Relaxed structures from a DFT study of cyclo[CH(SiCl2)CHCHCHCH] adsorbed on Si-terminated MnP-type RhSi(011) (axes b < a < c)

They can include metastable forms and reference structures, such as a clean host or a free molecule. Learned potentials proposed many of the starting structures, and made any amorphous part.

A slab (C5Cl2H5Rh48Si49), relaxed in rev-vdW-DF2 with the first 48 atoms held:
109
Lattice="13.2151 0 0 -5.5688 11.9845 0 0 0 25" pbc="T T F"
Si 12.645 1.027 6
Si 5.431 1.414 6
Si 7.949 4.023 6
Si 0.735 4.41 6
Si 3.253 7.019 6
Si 9.255 7.406 6
Si -1.443 10.016 6
Si 4.559 10.403 6
Rh 10.353 0.718 6.726
Rh 1.421 2.201 6.726
Rh 5.657 3.714 6.726
Rh 9.94 5.197 6.726
Rh 0.961 6.71 6.726
Rh 5.244 8.194 6.726
Rh -3.735 9.707 6.726
Rh 0.548 11.19 6.726
Rh 3.475 0.243 6.992
Rh 7.711 1.756 6.992
Rh -1.221 3.239 6.992
Rh 3.015 4.752 6.992
Rh 7.298 6.235 6.992
Rh -1.681 7.748 6.992
Rh 2.602 9.231 6.992
Rh 6.838 10.744 6.992
Si 3.701 2.543 7.718
Si 9.702 2.93 7.718
Si -0.995 5.539 7.718
Si 5.006 5.926 7.718
Si 7.524 8.535 7.718
Si 0.31 8.922 7.718
Si 2.828 11.531 7.718
Si -4.386 11.918 7.718
Si 0.161 2.173 8.795
Si 6.162 2.559 8.795
Si 8.68 5.169 8.795
Si 1.466 5.556 8.795
Si 3.984 8.165 8.795
Si -3.23 8.552 8.795
Si -0.712 11.161 8.795
Si 5.289 11.548 8.795
Rh 6.848 0.35 9.521
Rh 11.084 1.863 9.521
Rh 2.152 3.346 9.521
Rh 6.388 4.859 9.521
Rh -2.544 6.343 9.521
Rh 1.692 7.856 9.521
Rh 5.975 9.339 9.521
Rh -3.004 10.852 9.521
Rh 4.224 1.396 9.726
Rh 8.444 2.923 9.739
Rh -0.462 4.401 9.741
Rh 3.742 5.918 9.725
Rh 8.047 7.388 9.733
Rh 3.344 10.379 9.73
Rh 7.572 11.905 9.735
Rh -0.949 8.906 9.755
Si 9.127 0.706 10.488
Si 1.928 1.083 10.469
Si 4.434 3.703 10.472
Si 10.457 4.082 10.497
Si -0.24 6.702 10.491
Si 5.746 7.078 10.466
Si 8.256 9.68 10.491
Si 1.061 10.06 10.5
Si 0.897 3.425 11.637
Si -2.398 9.796 11.603
Si 5.625 0.458 11.667
Si 11.688 0.787 11.662
Si 7.012 3.778 11.665
Si 9.455 6.41 11.661
Si 2.241 6.803 11.679
Si 4.716 9.451 11.655
Rh 3.312 0.176 12.238
Rh -1.416 3.135 12.243
Rh 3.003 4.566 12.222
Rh 7.131 6.166 12.233
Rh 7.713 1.568 12.274
Rh -1.744 7.589 12.295
Rh 2.428 9.151 12.273
Rh 6.839 10.549 12.252
Rh 0.708 1.163 12.494
Rh 5.011 2.636 12.499
Rh 9.23 4.164 12.493
Rh 0.285 5.546 12.484
Rh 4.511 7.146 12.478
Rh -0.184 10.14 12.494
Rh 4.143 11.622 12.505
Rh 8.852 8.628 12.561
Si 2.709 2.342 13.032
Si 5.234 4.949 13.015
Si 6.503 8.33 13.012
Si -4.166 10.951 13.027
Si 9.943 1.946 13.083
Si 1.839 11.306 13.057
Si -1.998 5.31 13.314
Si 0.542 7.933 13.261
Si -2.194 8.097 14.535
H 2.024 5.581 14.745
C 0.959 5.821 14.779
H 0.119 3.795 14.855
C -0.044 4.874 14.867
C 0.447 7.213 15.063
C -1.383 5.507 15.156
Cl -1.687 10.057 15.216
Cl 9.135 7.736 15.445
C -1.029 6.978 15.514
H 1.04 7.772 15.802
H -1.994 4.99 15.908
H -1.132 7.155 16.598

A slab (C5Cl2H5Rh48Si49), relaxed in rev-vdW-DF2 with the first 48 atoms held:
109
Lattice="13.2151 0 0 -5.5688 11.9845 0 0 0 25" pbc="T T F"
Si 12.645 1.027 6
Si 5.431 1.414 6
Si 7.949 4.023 6
Si 0.735 4.41 6
Si 3.253 7.019 6
Si 9.255 7.406 6
Si -1.443 10.016 6
Si 4.559 10.403 6
Rh 10.353 0.718 6.726
Rh 1.421 2.201 6.726
Rh 5.657 3.714 6.726
Rh 9.94 5.197 6.726
Rh 0.961 6.71 6.726
Rh 5.244 8.194 6.726
Rh -3.735 9.707 6.726
Rh 0.548 11.19 6.726
Rh 3.475 0.243 6.992
Rh 7.711 1.756 6.992
Rh -1.221 3.239 6.992
Rh 3.015 4.752 6.992
Rh 7.298 6.235 6.992
Rh -1.681 7.748 6.992
Rh 2.602 9.231 6.992
Rh 6.838 10.744 6.992
Si 3.701 2.543 7.718
Si 9.702 2.93 7.718
Si -0.995 5.539 7.718
Si 5.006 5.926 7.718
Si 7.524 8.535 7.718
Si 0.31 8.922 7.718
Si 2.828 11.531 7.718
Si -4.386 11.918 7.718
Si 0.161 2.173 8.795
Si 6.162 2.559 8.795
Si 8.68 5.169 8.795
Si 1.466 5.556 8.795
Si 3.984 8.165 8.795
Si -3.23 8.552 8.795
Si -0.712 11.161 8.795
Si 5.289 11.548 8.795
Rh 6.848 0.35 9.521
Rh 11.084 1.863 9.521
Rh 2.152 3.346 9.521
Rh 6.388 4.859 9.521
Rh -2.544 6.343 9.521
Rh 1.692 7.856 9.521
Rh 5.975 9.339 9.521
Rh -3.004 10.852 9.521
Rh 4.226 1.396 9.73
Rh 3.746 5.918 9.738
Rh 8.043 7.384 9.729
Rh -0.954 8.917 9.729
Rh 3.351 10.393 9.741
Rh 7.563 11.917 9.732
Rh 8.462 2.956 9.771
Rh -0.47 4.383 9.764
Si 9.097 0.726 10.515
Si 1.936 1.079 10.453
Si 4.412 3.707 10.481
Si 10.496 4.084 10.494
Si -0.29 6.723 10.463
Si 5.748 7.078 10.482
Si 8.246 9.697 10.474
Si 1.055 10.076 10.489
Si 0.928 3.453 11.62
Si 6.948 3.752 11.644
Si 5.61 0.447 11.668
Si 11.61 0.82 11.681
Si 9.452 6.416 11.658
Si 2.303 6.794 11.674
Si 4.717 9.458 11.669
Si -2.392 9.764 11.663
Rh 3.294 0.158 12.247
Rh 7.124 6.14 12.245
Rh -1.708 7.552 12.245
Rh 6.815 10.57 12.244
Rh 7.663 1.55 12.3
Rh 2.989 4.574 12.273
Rh 2.424 9.158 12.272
Rh 0.689 1.146 12.439
Rh -1.327 3.155 12.368
Rh 0.296 5.632 12.424
Rh 4.977 2.628 12.491
Rh 9.134 4.109 12.462
Rh 4.531 7.151 12.504
Rh 8.823 8.613 12.485
Rh -0.177 10.141 12.497
Rh 4.121 11.638 12.506
Si 2.682 2.327 13.032
Si 6.519 8.335 13.014
Si -4.173 10.925 13.021
Si 5.213 4.94 13.056
Si 0.506 7.919 13.052
Si 1.807 11.327 13.088
Si 9.816 1.965 13.33
Si -2.038 5.358 13.269
H -0.616 1.484 14.62
C 11.962 2.374 14.637
C -0.764 3.679 14.632
H 0.302 3.924 14.621
Si 8.673 4.51 14.742
C 10.526 2.315 15.091
C -1.825 4.661 15.074
Cl 8.662 6.481 15.523
Cl 6.945 3.662 15.62
C 10.215 3.767 15.573
H 10.327 1.543 15.846
H -1.479 5.406 15.804
H 10.139 3.797 16.672
